Relaxed structures from a DFT study of La on Pt's site in free-standing monolayer 1T-PtSe2

They can include metastable forms and reference structures, such as a clean host or a free molecule. Learned potentials proposed many of the starting structures, and made any amorphous part.

A slab (LaPt24Se50, charge -1), relaxed in rev-vdW-DF2:
75
Lattice="18.5935 0 0 -9.2967 16.1024 0 0 0 19" pbc="T T F"
Se 2.17 1.253 7.926
Se 16.424 1.253 7.92
Se 9.297 13.596 7.925
Se 11.152 4.296 8.15
Se 5.58 1.067 8.162
Se 9.296 1.076 8.153
Se 13.011 1.068 8.157
Se 0.001 4.305 8.184
Se 3.717 4.301 8.16
Se 7.44 4.295 8.15
Se 14.878 4.301 8.157
Se -1.856 7.517 8.187
Se 1.857 7.517 8.188
Se 5.581 7.513 8.153
Se 9.297 7.511 8.15
Se 13.013 7.514 8.153
Se -3.715 10.738 8.189
Se 0 10.735 8.184
Se 3.715 10.736 8.187
Se 7.431 10.733 8.159
Se 11.163 10.736 8.161
Se 5.569 13.948 8.184
Se -5.57 13.951 8.188
Se -1.86 13.951 8.189
Se 1.859 13.951 8.187
La -0.001 -0.001 9.504
Pt 3.746 0 9.502
Pt 7.437 0 9.497
Pt 11.156 0 9.495
Pt 14.847 0 9.495
Pt -1.873 3.244 9.496
Pt 1.874 3.246 9.499
Pt 5.579 3.221 9.478
Pt 9.297 3.222 9.48
Pt 13.014 3.221 9.475
Pt -3.719 6.441 9.495
Pt 0 6.443 9.517
Pt 3.719 6.442 9.497
Pt 7.439 6.44 9.48
Pt 11.155 6.44 9.48
Pt -5.578 9.661 9.497
Pt -1.858 9.662 9.513
Pt 1.858 9.662 9.513
Pt 5.578 9.661 9.496
Pt 9.297 9.66 9.477
Pt -7.424 12.857 9.501
Pt -3.717 12.881 9.519
Pt 0 12.881 9.513
Pt 3.717 12.881 9.517
Pt 7.422 12.856 9.499
Se 3.728 2.154 10.813
Se 7.438 2.151 10.806
Se 11.156 2.151 10.804
Se 14.866 2.152 10.808
Se -1.867 5.369 10.833
Se 1.867 5.371 10.836
Se 5.582 5.366 10.806
Se 9.297 5.367 10.808
Se 13.012 5.365 10.804
Se -3.717 8.589 10.839
Se -0.001 8.592 10.843
Se 3.716 8.59 10.839
Se 7.441 8.585 10.805
Se 11.153 8.585 10.806
Se -5.58 11.801 10.837
Se -1.856 11.806 10.843
Se 1.856 11.807 10.843
Se 5.579 11.8 10.835
Se 9.296 11.796 10.813
Se -3.713 15.034 10.837
Se 0 15.027 10.839
Se 3.713 15.035 10.833
Se -0.001 2.511 11.075
Se -7.124 14.847 11.08
Se 7.121 14.848 11.075
